Relaxed structures from a DFT study of a neutral Si atom on Ga's site in clean GaN(0001)-2×2 with Ga adatoms

They can include metastable forms and reference structures, such as a clean host or a free molecule. Learned potentials proposed many of the starting structures, and made any amorphous part.

A slab (B3F9Ga62H9N60Si, net moment 1 μB), relaxed in r2SCAN+rVV10 with the first 45 atoms held:
144
Lattice="11.0051 0 0 -5.5026 9.5307 0 0 0 27.5" pbc="T T F"
F 0.544 0.077 6
F 2.546 1.078 6
F 7.915 2.021 6
F 6.047 3.254 6
F 8.049 4.255 6
F 2.412 5.198 6
F 0.545 6.431 6
F 2.546 7.432 6
F -3.091 8.375 6
B 1.834 0 6.457
B 7.337 3.177 6.457
B 1.834 6.354 6.457
H 7.337 0 6.987
H -0.917 1.588 6.987
H 4.586 1.588 6.987
H 1.834 3.177 6.987
H -0.917 4.765 6.987
H 4.585 4.765 6.987
H -3.668 6.354 6.987
H -0.917 7.942 6.987
H 4.585 7.942 6.987
N 1.834 0 7.997
N 7.337 0 7.997
N -0.917 1.588 7.997
N 4.586 1.588 7.997
N 1.834 3.177 7.997
N 7.337 3.177 7.997
N -0.917 4.765 7.997
N 4.585 4.765 7.997
N -3.668 6.354 7.997
N 1.834 6.354 7.997
N -0.917 7.942 7.997
N 4.585 7.942 7.997
Ga 3.668 0 8.635
Ga 9.171 0 8.635
Ga 0.917 1.588 8.635
Ga 6.42 1.588 8.635
Ga -1.834 3.177 8.635
Ga 3.668 3.177 8.635
Ga 0.917 4.765 8.635
Ga 6.42 4.765 8.635
Ga -1.834 6.354 8.635
Ga 3.668 6.354 8.635
Ga -4.585 7.942 8.635
Ga 0.917 7.942 8.635
N 9.172 0.001 10.571
N 0.912 1.594 10.574
N 6.419 1.583 10.579
N -1.826 3.177 10.579
N 3.667 3.179 10.571
N 0.914 4.761 10.579
N 6.417 4.773 10.574
N -1.835 6.353 10.571
N 3.674 6.355 10.579
N 0.915 7.946 10.574
N 6.416 7.935 10.579
N -1.829 9.529 10.579
Ga 1.83 0.002 11.211
Ga -0.914 1.59 11.234
Ga 4.586 1.587 11.226
Ga 1.828 3.174 11.227
Ga 7.337 3.182 11.211
Ga -0.916 4.764 11.232
Ga 4.59 4.77 11.227
Ga 1.833 6.356 11.217
Ga 7.334 6.352 11.234
Ga -0.912 7.941 11.227
Ga 4.586 7.941 11.233
Ga 1.833 9.525 11.227
N 1.825 0.006 13.158
N -0.913 1.587 13.176
N 4.585 1.59 13.166
N 1.826 3.172 13.167
N 7.337 3.188 13.158
N -0.918 4.767 13.174
N 4.594 4.77 13.167
N 7.336 6.35 13.176
N 1.832 6.358 13.167
N -0.909 7.936 13.167
N 4.585 7.944 13.174
N 1.835 9.52 13.167
Ga 9.169 0.002 13.818
Ga 0.918 1.587 13.841
Ga 6.433 1.59 13.789
Ga 3.662 3.187 13.793
Ga 9.167 3.176 13.813
Ga 0.92 4.766 13.813
Ga 6.421 4.764 13.841
Ga -1.835 6.356 13.818
Ga 3.666 6.351 13.813
Ga -4.582 7.945 13.813
Ga 0.918 7.941 13.84
Ga -1.842 9.52 13.789
N 6.441 1.589 15.718
N 3.658 3.196 15.721
N -1.845 9.512 15.718
N 9.165 0.005 15.754
N 0.919 1.588 15.811
N 9.165 3.173 15.751
N 0.924 4.763 15.751
N 6.419 4.764 15.812
N 3.667 6.347 15.751
N -1.835 6.361 15.754
N -4.579 7.946 15.751
N 0.916 7.943 15.812
Ga 4.586 1.588 16.297
Ga 7.348 0.031 16.423
Ga 10.056 1.589 16.419
Ga 7.348 3.146 16.423
Ga 1.855 3.202 16.423
Ga -0.917 4.765 16.397
Ga 4.553 4.76 16.423
Ga 1.85 6.326 16.419
Ga -3.653 6.382 16.42
Ga -0.949 7.948 16.423
Ga 4.586 7.942 16.397
Ga -3.648 9.506 16.423
N 4.586 1.588 18.145
N -0.917 4.765 18.267
N 4.586 7.942 18.267
N 7.335 0.038 18.405
N 10.057 1.589 18.391
N 7.335 3.139 18.405
N 1.867 3.195 18.405
N 4.553 4.745 18.405
N 1.85 6.327 18.392
N -3.653 6.38 18.391
N -0.949 7.963 18.405
N -3.635 9.513 18.405
Ga 0.915 1.589 18.705
Ga 6.421 4.767 18.704
Ga 0.918 7.941 18.704
Ga 3.725 0.098 19.116
Ga 6.306 1.589 19.116
Ga 3.725 3.079 19.115
Ga -1.829 3.199 19.145
Ga 0.896 4.759 19.146
Ga -1.818 6.339 19.145
Ga 3.685 6.369 19.146
Ga 6.398 7.949 19.146
Ga 3.674 9.509 19.145
Ga -0.918 4.765 20.795
Ga 4.585 7.943 20.795
Si 4.585 1.589 20.878

A slab (B3F9Ga62H9N60Si), relaxed in r2SCAN+rVV10 with the first 45 atoms held:
144
Lattice="11.0051 0 0 -5.5026 9.5307 0 0 0 27.5" pbc="T T F"
F 0.544 0.077 6
F 2.546 1.078 6
F 7.915 2.021 6
F 6.047 3.254 6
F 8.049 4.255 6
F 2.412 5.198 6
F 0.545 6.431 6
F 2.546 7.432 6
F -3.091 8.375 6
B 1.834 0 6.457
B 7.337 3.177 6.457
B 1.834 6.354 6.457
H 7.337 0 6.987
H -0.917 1.588 6.987
H 4.586 1.588 6.987
H 1.834 3.177 6.987
H -0.917 4.765 6.987
H 4.585 4.765 6.987
H -3.668 6.354 6.987
H -0.917 7.942 6.987
H 4.585 7.942 6.987
N 1.834 0 7.997
N 7.337 0 7.997
N -0.917 1.588 7.997
N 4.586 1.588 7.997
N 1.834 3.177 7.997
N 7.337 3.177 7.997
N -0.917 4.765 7.997
N 4.585 4.765 7.997
N -3.668 6.354 7.997
N 1.834 6.354 7.997
N -0.917 7.942 7.997
N 4.585 7.942 7.997
Ga 3.668 0 8.635
Ga 9.171 0 8.635
Ga 0.917 1.588 8.635
Ga 6.42 1.588 8.635
Ga -1.834 3.177 8.635
Ga 3.668 3.177 8.635
Ga 0.917 4.765 8.635
Ga 6.42 4.765 8.635
Ga -1.834 6.354 8.635
Ga 3.668 6.354 8.635
Ga -4.585 7.942 8.635
Ga 0.917 7.942 8.635
N 9.171 0.001 10.571
N 0.913 1.593 10.576
N 6.419 1.582 10.579
N -1.827 3.177 10.58
N 3.668 3.178 10.571
N 0.913 4.761 10.579
N 6.418 4.771 10.576
N -1.835 6.354 10.571
N 3.674 6.355 10.579
N 0.913 7.948 10.576
N 6.417 7.936 10.58
N -1.829 9.529 10.579
Ga 1.832 0.002 11.214
Ga -0.915 1.589 11.232
Ga 4.588 1.585 11.224
Ga 1.828 3.175 11.226
Ga 7.336 3.179 11.214
Ga -0.917 4.765 11.231
Ga 4.59 4.769 11.226
Ga 1.832 6.357 11.214
Ga 7.335 6.352 11.232
Ga -0.914 7.942 11.232
Ga 4.586 7.942 11.231
Ga 1.833 9.527 11.231
N 1.83 0.004 13.165
N -0.913 1.586 13.175
N 4.587 1.586 13.165
N 1.828 3.173 13.167
N 7.335 3.182 13.165
N -0.918 4.768 13.172
N 4.592 4.769 13.167
N 7.336 6.349 13.175
N 1.831 6.36 13.165
N -0.912 7.939 13.175
N 4.584 7.945 13.172
N 1.834 9.525 13.174
Ga 9.17 0.002 13.82
Ga 0.917 1.587 13.834
Ga 6.425 1.589 13.804
Ga 3.667 3.18 13.784
Ga 9.17 3.176 13.811
Ga 0.919 4.769 13.808
Ga 6.421 4.764 13.834
Ga -1.835 6.355 13.82
Ga 3.664 6.354 13.807
Ga -4.584 7.942 13.812
Ga 0.918 7.942 13.841
Ga -1.838 9.526 13.804
N 6.424 1.588 15.746
N 3.666 3.181 15.716
N 9.17 3.173 15.75
N 3.664 6.348 15.75
N -1.837 9.526 15.746
N 9.168 0.005 15.76
N 0.921 1.591 15.809
N 0.924 4.766 15.75
N 6.416 4.763 15.809
N -1.838 6.358 15.76
N -4.582 7.94 15.75
N 0.917 7.944 15.812
Ga 7.351 0.028 16.425
Ga 4.584 1.59 16.352
Ga 10.061 1.59 16.424
Ga 7.356 3.15 16.416
Ga 1.856 3.205 16.383
Ga -0.915 4.764 16.407
Ga 4.551 4.76 16.383
Ga 1.847 6.331 16.425
Ga -3.657 6.378 16.424
Ga -0.948 7.944 16.425
Ga 4.585 7.94 16.407
Ga -3.654 9.501 16.416
N 4.501 1.735 18.243
N -0.885 4.758 18.282
N 4.574 7.91 18.282
N 7.327 0.052 18.405
N -0.918 1.594 18.4
N 1.979 3.198 18.397
N 7.359 3.153 18.387
N 4.495 4.651 18.397
N 1.844 6.336 18.396
N 7.332 6.358 18.4
N -0.958 7.976 18.405
N -3.659 9.499 18.388
Ga 0.943 1.593 18.707
Ga 6.401 4.745 18.707
Ga 0.911 7.951 18.712
Si 3.694 3.131 18.962
Ga 3.647 0.038 19.181
Ga 6.394 1.626 19.18
Ga -1.808 3.199 19.161
Ga 0.912 4.779 19.19
Ga -1.817 6.328 19.164
Ga 3.657 6.363 19.191
Ga 6.385 7.931 19.16
Ga 3.681 9.502 19.164
Ga 4.517 1.704 20.792
Ga -0.918 4.755 20.856
Ga 4.595 7.938 20.856

A slab (B3F9Ga62H9N60Si, net moment 1 μB), relaxed in r2SCAN+rVV10 with the first 45 atoms held:
144
Lattice="11.0051 0 0 -5.5026 9.5307 0 0 0 27.5" pbc="T T F"
F 0.544 0.077 6
F 2.546 1.078 6
F 7.915 2.021 6
F 6.047 3.254 6
F 8.049 4.255 6
F 2.412 5.198 6
F 0.545 6.431 6
F 2.546 7.432 6
F -3.091 8.375 6
B 1.834 0 6.457
B 7.337 3.177 6.457
B 1.834 6.354 6.457
H 7.337 0 6.987
H -0.917 1.588 6.987
H 4.586 1.588 6.987
H 1.834 3.177 6.987
H -0.917 4.765 6.987
H 4.585 4.765 6.987
H -3.668 6.354 6.987
H -0.917 7.942 6.987
H 4.585 7.942 6.987
N 1.834 0 7.997
N 7.337 0 7.997
N -0.917 1.588 7.997
N 4.586 1.588 7.997
N 1.834 3.177 7.997
N 7.337 3.177 7.997
N -0.917 4.765 7.997
N 4.585 4.765 7.997
N -3.668 6.354 7.997
N 1.834 6.354 7.997
N -0.917 7.942 7.997
N 4.585 7.942 7.997
Ga 3.668 0 8.635
Ga 9.171 0 8.635
Ga 0.917 1.588 8.635
Ga 6.42 1.588 8.635
Ga -1.834 3.177 8.635
Ga 3.668 3.177 8.635
Ga 0.917 4.765 8.635
Ga 6.42 4.765 8.635
Ga -1.834 6.354 8.635
Ga 3.668 6.354 8.635
Ga -4.585 7.942 8.635
Ga 0.917 7.942 8.635
N 3.677 0 10.578
N 0.914 1.594 10.574
N 6.418 1.583 10.581
N -1.829 3.179 10.578
N 3.67 3.178 10.569
N 0.914 4.762 10.578
N 6.416 4.771 10.577
N -1.835 6.355 10.572
N 3.674 6.353 10.581
N 0.914 7.948 10.577
N 6.416 7.934 10.578
N 3.667 9.529 10.569
Ga 1.834 0 11.206
Ga -0.917 1.59 11.223
Ga 4.586 1.587 11.23
Ga 1.833 3.177 11.223
Ga 7.335 3.18 11.216
Ga -0.916 4.764 11.23
Ga 4.589 4.766 11.232
Ga 1.832 6.356 11.216
Ga 7.333 6.351 11.232
Ga -0.913 7.944 11.232
Ga 4.586 7.941 11.23
Ga 1.831 9.528 11.232
N 1.834 0.001 13.15
N -0.917 1.587 13.159
N 4.584 1.59 13.171
N 1.835 3.176 13.159
N 7.334 3.183 13.166
N -0.917 4.766 13.171
N 4.591 4.763 13.175
N 7.334 6.349 13.175
N 1.83 6.359 13.166
N -0.911 7.942 13.175
N 4.585 7.944 13.171
N 1.833 9.525 13.175
Ga 9.172 0.005 13.814
Ga 0.918 1.587 13.801
Ga 6.423 1.59 13.808
Ga 3.663 3.179 13.814
Ga 9.17 3.172 13.81
Ga 0.922 4.763 13.81
Ga 6.42 4.764 13.841
Ga -1.835 6.356 13.812
Ga 3.665 6.352 13.808
Ga -4.581 7.948 13.81
Ga 0.918 7.941 13.841
Ga -1.841 9.529 13.81
N 0.917 1.588 15.738
N 6.426 1.589 15.744
N 9.176 3.164 15.748
N 0.926 4.754 15.748
N 3.665 6.348 15.744
N -1.838 6.36 15.747
N -4.577 7.954 15.748
N -1.849 9.53 15.748
N 9.177 0.013 15.751
N 3.654 3.179 15.751
N 6.42 4.765 15.813
N 0.917 7.942 15.813
Ga 1.827 0.013 16.413
Ga 7.36 0.03 16.413
Ga -0.903 1.589 16.412
Ga 4.585 1.588 16.387
Ga 7.36 3.148 16.413
Ga 1.826 3.165 16.412
Ga -0.917 4.765 16.387
Ga 4.548 4.76 16.413
Ga 1.848 6.319 16.413
Ga -3.655 6.389 16.413
Ga -0.954 7.949 16.413
Ga 4.586 7.942 16.387
N 4.59 1.588 18.258
N -0.919 4.769 18.258
N 4.583 7.938 18.258
N 7.372 0.029 18.388
N 1.768 0.114 18.375
N -0.785 1.589 18.375
N 1.768 3.063 18.376
N 7.372 3.148 18.388
N 4.542 4.749 18.387
N 1.842 6.308 18.388
N -3.661 6.399 18.388
N -0.96 7.959 18.388
Ga 6.42 4.766 18.695
Ga 0.917 7.942 18.695
Si 0.917 1.589 18.94
Ga 3.652 0.045 19.139
Ga 6.396 1.589 19.135
Ga 3.652 3.132 19.137
Ga -1.786 3.185 19.138
Ga 0.886 4.728 19.139
Ga -1.822 6.333 19.134
Ga 3.68 6.375 19.135
Ga 6.389 7.98 19.138
Ga 3.716 9.523 19.138
Ga 4.584 1.589 20.794
Ga -0.917 4.764 20.794
Ga 4.586 7.944 20.794

A slab (B3F9Ga62H9N60Si), relaxed in r2SCAN+rVV10 with the first 45 atoms held:
144
Lattice="11.0051 0 0 -5.5026 9.5307 0 0 0 27.5" pbc="T T F"
F 0.544 0.077 6
F 2.546 1.078 6
F 7.915 2.021 6
F 6.047 3.254 6
F 8.049 4.255 6
F 2.412 5.198 6
F 0.545 6.431 6
F 2.546 7.432 6
F -3.091 8.375 6
B 1.834 0 6.457
B 7.337 3.177 6.457
B 1.834 6.354 6.457
H 7.337 0 6.987
H -0.917 1.588 6.987
H 4.586 1.588 6.987
H 1.834 3.177 6.987
H -0.917 4.765 6.987
H 4.585 4.765 6.987
H -3.668 6.354 6.987
H -0.917 7.942 6.987
H 4.585 7.942 6.987
N 1.834 0 7.997
N 7.337 0 7.997
N -0.917 1.588 7.997
N 4.586 1.588 7.997
N 1.834 3.177 7.997
N 7.337 3.177 7.997
N -0.917 4.765 7.997
N 4.585 4.765 7.997
N -3.668 6.354 7.997
N 1.834 6.354 7.997
N -0.917 7.942 7.997
N 4.585 7.942 7.997
Ga 3.668 0 8.635
Ga 9.171 0 8.635
Ga 0.917 1.588 8.635
Ga 6.42 1.588 8.635
Ga -1.834 3.177 8.635
Ga 3.668 3.177 8.635
Ga 0.917 4.765 8.635
Ga 6.42 4.765 8.635
Ga -1.834 6.354 8.635
Ga 3.668 6.354 8.635
Ga -4.585 7.942 8.635
Ga 0.917 7.942 8.635
N 9.169 0 10.572
N 0.915 1.594 10.578
N 6.419 1.583 10.577
N -1.83 3.177 10.58
N 3.667 3.179 10.568
N 0.915 4.758 10.58
N 6.415 4.77 10.578
N -1.833 6.356 10.572
N 3.676 6.352 10.58
N 0.913 7.949 10.579
N 6.417 7.938 10.58
N -1.829 9.529 10.577
Ga 1.835 0.002 11.217
Ga 7.333 -0.001 11.233
Ga -0.914 1.59 11.229
Ga 4.586 1.587 11.21
Ga 1.834 3.175 11.233
Ga 7.334 3.177 11.216
Ga -0.916 4.764 11.23
Ga 4.588 4.765 11.233
Ga 1.833 6.355 11.212
Ga 7.334 6.352 11.228
Ga -0.915 7.945 11.233
Ga 4.586 7.941 11.23
N 4.585 1.59 13.143
N 1.841 0.006 13.172
N 7.329 0.003 13.181
N -0.912 1.587 13.168
N 1.843 3.171 13.181
N 7.327 3.174 13.172
N -0.918 4.767 13.172
N 4.587 4.755 13.181
N 7.335 6.349 13.168
N 1.831 6.359 13.159
N 4.585 7.944 13.172
N -0.916 7.951 13.181
Ga 3.675 0.016 13.802
Ga 9.168 0.004 13.813
Ga 0.915 1.587 13.835
Ga 6.403 1.59 13.802
Ga 3.677 3.162 13.807
Ga 9.167 3.173 13.808
Ga 0.923 4.767 13.808
Ga 6.422 4.767 13.835
Ga 3.664 6.35 13.808
Ga -1.837 6.358 13.813
Ga -4.58 7.944 13.808
Ga 0.92 7.938 13.835
N 9.144 0.012 15.746
N 9.144 3.164 15.743
N 0.941 4.748 15.743
N 3.67 6.325 15.743
N -1.832 6.382 15.746
N -4.562 7.959 15.743
N 3.742 0.128 15.776
N 0.912 1.588 15.795
N 6.272 1.588 15.777
N 3.742 3.049 15.779
N 6.422 4.77 15.795
N 0.92 7.938 15.795
Ga 7.33 0.019 16.424
Si 4.585 1.588 16.396
Ga 10.051 1.589 16.428
Ga 1.853 3.181 16.424
Ga 7.331 3.158 16.424
Ga -0.917 4.765 16.4
Ga 4.572 4.752 16.423
Ga 1.853 6.322 16.428
Ga -3.65 6.386 16.428
Ga 4.585 7.942 16.4
Ga -0.93 7.957 16.423
Ga -3.649 9.526 16.424
N 4.585 1.587 18.095
N -0.917 4.764 18.267
N 4.585 7.941 18.267
N 7.349 0.025 18.379
N 10.058 1.588 18.391
N 1.849 3.2 18.379
N 7.349 3.152 18.379
N 4.557 4.764 18.378
N 1.849 6.328 18.391
N -3.654 6.379 18.391
N -0.945 7.943 18.379
N -3.653 9.507 18.379
Ga 0.913 1.587 18.723
Ga 6.421 4.767 18.722
Ga 0.918 7.938 18.723
Ga 3.68 0.02 19.117
Ga 6.394 1.588 19.116
Ga 3.681 3.154 19.115
Ga -1.82 3.201 19.155
Ga 0.887 4.765 19.155
Ga -1.82 6.328 19.154
Ga 3.682 6.378 19.155
Ga 6.39 7.942 19.155
Ga 3.683 9.504 19.154
Ga 4.585 1.589 20.766
Ga -0.917 4.766 20.839
Ga 4.586 7.943 20.839

A slab (B3F9Ga62H9N60Si), relaxed in r2SCAN+rVV10 with the first 45 atoms held:
144
Lattice="11.0051 0 0 -5.5026 9.5307 0 0 0 27.5" pbc="T T F"
F 0.544 0.077 6
F 2.546 1.078 6
F 7.915 2.021 6
F 6.047 3.254 6
F 8.049 4.255 6
F 2.412 5.198 6
F 0.545 6.431 6
F 2.546 7.432 6
F -3.091 8.375 6
B 1.834 0 6.457
B 7.337 3.177 6.457
B 1.834 6.354 6.457
H 7.337 0 6.987
H -0.917 1.588 6.987
H 4.586 1.588 6.987
H 1.834 3.177 6.987
H -0.917 4.765 6.987
H 4.585 4.765 6.987
H -3.668 6.354 6.987
H -0.917 7.942 6.987
H 4.585 7.942 6.987
N 1.834 0 7.997
N 7.337 0 7.997
N -0.917 1.588 7.997
N 4.586 1.588 7.997
N 1.834 3.177 7.997
N 7.337 3.177 7.997
N -0.917 4.765 7.997
N 4.585 4.765 7.997
N -3.668 6.354 7.997
N 1.834 6.354 7.997
N -0.917 7.942 7.997
N 4.585 7.942 7.997
Ga 3.668 0 8.635
Ga 9.171 0 8.635
Ga 0.917 1.588 8.635
Ga 6.42 1.588 8.635
Ga -1.834 3.177 8.635
Ga 3.668 3.177 8.635
Ga 0.917 4.765 8.635
Ga 6.42 4.765 8.635
Ga -1.834 6.354 8.635
Ga 3.668 6.354 8.635
Ga -4.585 7.942 8.635
Ga 0.917 7.942 8.635
N 3.674 0.001 10.581
N 9.171 0.001 10.572
N 0.912 1.592 10.573
N 6.416 1.582 10.58
N -1.827 3.177 10.581
N 3.67 3.178 10.568
N 0.914 4.762 10.576
N 6.415 4.772 10.577
N -1.834 6.353 10.572
N 3.674 6.353 10.582
N 0.915 7.947 10.577
N 6.418 7.937 10.58
Ga 1.832 0.002 11.214
Ga -0.914 1.589 11.231
Ga 4.586 1.589 11.232
Ga 1.832 3.175 11.21
Ga 7.334 3.18 11.214
Ga -0.915 4.765 11.232
Ga 4.588 4.766 11.233
Ga 1.832 6.355 11.217
Ga 7.334 6.352 11.232
Ga -0.913 7.943 11.23
Ga 4.586 7.942 11.23
Ga 1.832 9.528 11.232
N 1.833 3.173 13.145
N 1.829 0.011 13.169
N -0.906 1.588 13.177
N 4.579 1.596 13.178
N 7.333 3.183 13.161
N -0.909 4.765 13.178
N 4.585 4.758 13.181
N 7.335 6.35 13.175
N 1.829 6.351 13.172
N -0.911 7.941 13.17
N 4.585 7.944 13.17
N 1.833 9.526 13.175
Ga 9.171 0.002 13.818
Ga 0.925 1.6 13.816
Ga 6.422 1.591 13.811
Ga 3.651 3.18 13.803
Ga 9.164 3.175 13.807
Ga 0.929 4.753 13.798
Ga 6.42 4.764 13.84
Ga -1.834 6.356 13.815
Ga 3.667 6.356 13.811
Ga -4.583 7.945 13.813
Ga 0.918 7.94 13.84
Ga -1.836 9.525 13.807
N 6.403 1.595 15.745
N 9.16 3.172 15.74
N -1.821 6.343 15.749
N 3.668 6.355 15.743
N -4.572 7.966 15.75
N -1.834 9.52 15.74
N 9.184 0.023 15.753
N 0.992 1.718 15.816
N 3.516 3.185 15.773
N 0.999 4.638 15.771
N 6.396 4.761 15.803
N 0.925 7.92 15.803
Ga 7.351 0.029 16.431
Ga 4.567 1.578 16.405
Ga 10.061 1.611 16.431
Si 1.843 3.193 16.37
Ga 7.342 3.153 16.429
Ga -0.917 4.744 16.405
Ga 4.537 4.775 16.432
Ga 1.866 6.317 16.433
Ga -3.652 6.381 16.43
Ga -0.941 7.935 16.429
Ga 4.59 7.95 16.414
Ga -3.636 9.518 16.432
N 1.846 3.199 18.133
N 4.583 1.589 18.264
N -0.915 4.764 18.265
N 4.586 7.943 18.279
N 7.346 0.034 18.4
N 10.068 1.593 18.386
N 7.35 3.156 18.392
N 4.551 4.766 18.385
N 1.851 6.325 18.386
N -3.645 6.38 18.399
N -0.942 7.944 18.392
N -3.655 9.516 18.386
Ga 0.924 1.601 18.706
Ga 6.417 4.769 18.719
Ga 0.921 7.942 18.72
Ga 3.654 3.155 19.107
Ga 0.904 4.742 19.11
Ga 3.676 0.017 19.161
Ga 6.376 1.603 19.157
Ga -1.824 3.193 19.161
Ga -1.8 6.324 19.156
Ga 3.682 6.378 19.173
Ga 6.394 7.945 19.164
Ga 3.683 9.51 19.163
Ga 4.529 1.604 20.835
Ga -0.878 4.725 20.835
Ga 4.59 7.952 20.847

A slab (B3F9Ga62H9N60Si), relaxed in r2SCAN+rVV10 with the first 45 atoms held:
144
Lattice="11.0051 0 0 -5.5026 9.5307 0 0 0 27.5" pbc="T T F"
F 0.544 0.077 6
F 2.546 1.078 6
F 7.915 2.021 6
F 6.047 3.254 6
F 8.049 4.255 6
F 2.412 5.198 6
F 0.545 6.431 6
F 2.546 7.432 6
F -3.091 8.375 6
B 1.834 0 6.457
B 7.337 3.177 6.457
B 1.834 6.354 6.457
H 7.337 0 6.987
H -0.917 1.588 6.987
H 4.586 1.588 6.987
H 1.834 3.177 6.987
H -0.917 4.765 6.987
H 4.585 4.765 6.987
H -3.668 6.354 6.987
H -0.917 7.942 6.987
H 4.585 7.942 6.987
N 1.834 0 7.997
N 7.337 0 7.997
N -0.917 1.588 7.997
N 4.586 1.588 7.997
N 1.834 3.177 7.997
N 7.337 3.177 7.997
N -0.917 4.765 7.997
N 4.585 4.765 7.997
N -3.668 6.354 7.997
N 1.834 6.354 7.997
N -0.917 7.942 7.997
N 4.585 7.942 7.997
Ga 3.668 0 8.635
Ga 9.171 0 8.635
Ga 0.917 1.588 8.635
Ga 6.42 1.588 8.635
Ga -1.834 3.177 8.635
Ga 3.668 3.177 8.635
Ga 0.917 4.765 8.635
Ga 6.42 4.765 8.635
Ga -1.834 6.354 8.635
Ga 3.668 6.354 8.635
Ga -4.585 7.942 8.635
Ga 0.917 7.942 8.635
N 3.678 0.01 10.587
N 9.171 0.001 10.57
N 0.921 1.602 10.583
N 6.407 1.585 10.586
N -1.828 3.176 10.575
N 3.668 3.177 10.558
N 0.922 4.752 10.586
N 6.405 4.769 10.583
N 3.678 6.344 10.586
N -1.835 6.354 10.57
N 0.913 7.948 10.572
N 6.417 7.936 10.575
Ga 1.831 -0.001 11.214
Ga -0.912 1.591 11.231
Ga 4.578 1.602 11.229
Ga 1.849 3.175 11.229
Ga 7.339 3.179 11.214
Ga -0.915 4.763 11.229
Ga 4.579 4.752 11.229
Ga 1.831 6.359 11.213
Ga 7.332 6.351 11.23
Ga -0.914 7.946 11.231
Ga 4.587 7.939 11.229
Ga 1.83 9.529 11.23
N 1.828 -0.001 13.155
N 7.319 0.013 13.166
N -0.888 1.593 13.167
N 4.509 1.722 13.209
N 1.987 3.173 13.209
N 7.341 3.182 13.155
N 4.513 4.631 13.21
N -0.894 4.76 13.164
N 7.318 6.331 13.166
N 1.828 6.365 13.154
N 4.578 7.92 13.164
N -0.919 7.965 13.166
Ga 3.646 0.006 13.823
Ga 9.17 0.002 13.819
Ga 6.426 1.61 13.823
Ga -1.827 3.174 13.82
Si 3.667 3.178 13.807
Ga 0.937 4.78 13.821
Ga 3.646 6.344 13.821
Ga -1.836 6.356 13.819
Ga 0.913 7.95 13.848
Ga 6.418 7.935 13.82
Ga 0.935 1.574 13.852
Ga 6.423 4.743 13.852
N 3.666 3.18 15.57
N 9.169 0.004 15.742
N 6.426 1.591 15.739
N 9.169 3.17 15.742
N 0.927 4.767 15.737
N 3.662 6.346 15.736
N -1.837 6.358 15.742
N -4.58 7.94 15.743
N -1.84 9.526 15.738
N 0.922 1.587 15.792
N 6.419 4.761 15.792
N 0.917 7.943 15.797
Ga 7.353 0.023 16.43
Ga 4.59 1.58 16.381
Ga 10.058 1.587 16.431
Ga 1.845 3.2 16.398
Ga 7.357 3.151 16.434
Ga -0.918 4.764 16.407
Ga 4.56 4.768 16.397
Ga 1.846 6.333 16.434
Ga -3.653 6.379 16.432
Ga -0.945 7.94 16.43
Ga 4.586 7.942 16.407
Ga -3.656 9.5 16.434
N 4.576 1.604 18.238
N 1.86 3.205 18.346
N -0.916 4.765 18.27
N 4.548 4.756 18.346
N 4.584 7.941 18.27
N 7.349 0.029 18.389
N 10.062 1.588 18.392
N 7.352 3.154 18.389
N 1.846 6.333 18.388
N -3.655 6.375 18.392
N -0.949 7.946 18.389
N -3.657 9.506 18.389
Ga 0.921 1.594 18.718
Ga 6.411 4.763 18.718
Ga 0.914 7.945 18.73
Ga 3.68 0.032 19.147
Ga 6.384 1.594 19.146
Ga 3.678 3.159 19.143
Ga 0.895 4.761 19.146
Ga 3.682 6.37 19.147
Ga -1.82 3.199 19.163
Ga -1.818 6.328 19.16
Ga 6.391 7.94 19.162
Ga 3.681 9.503 19.16
Ga 4.579 1.601 20.821
Ga -0.904 4.76 20.837
Ga 4.585 7.929 20.837
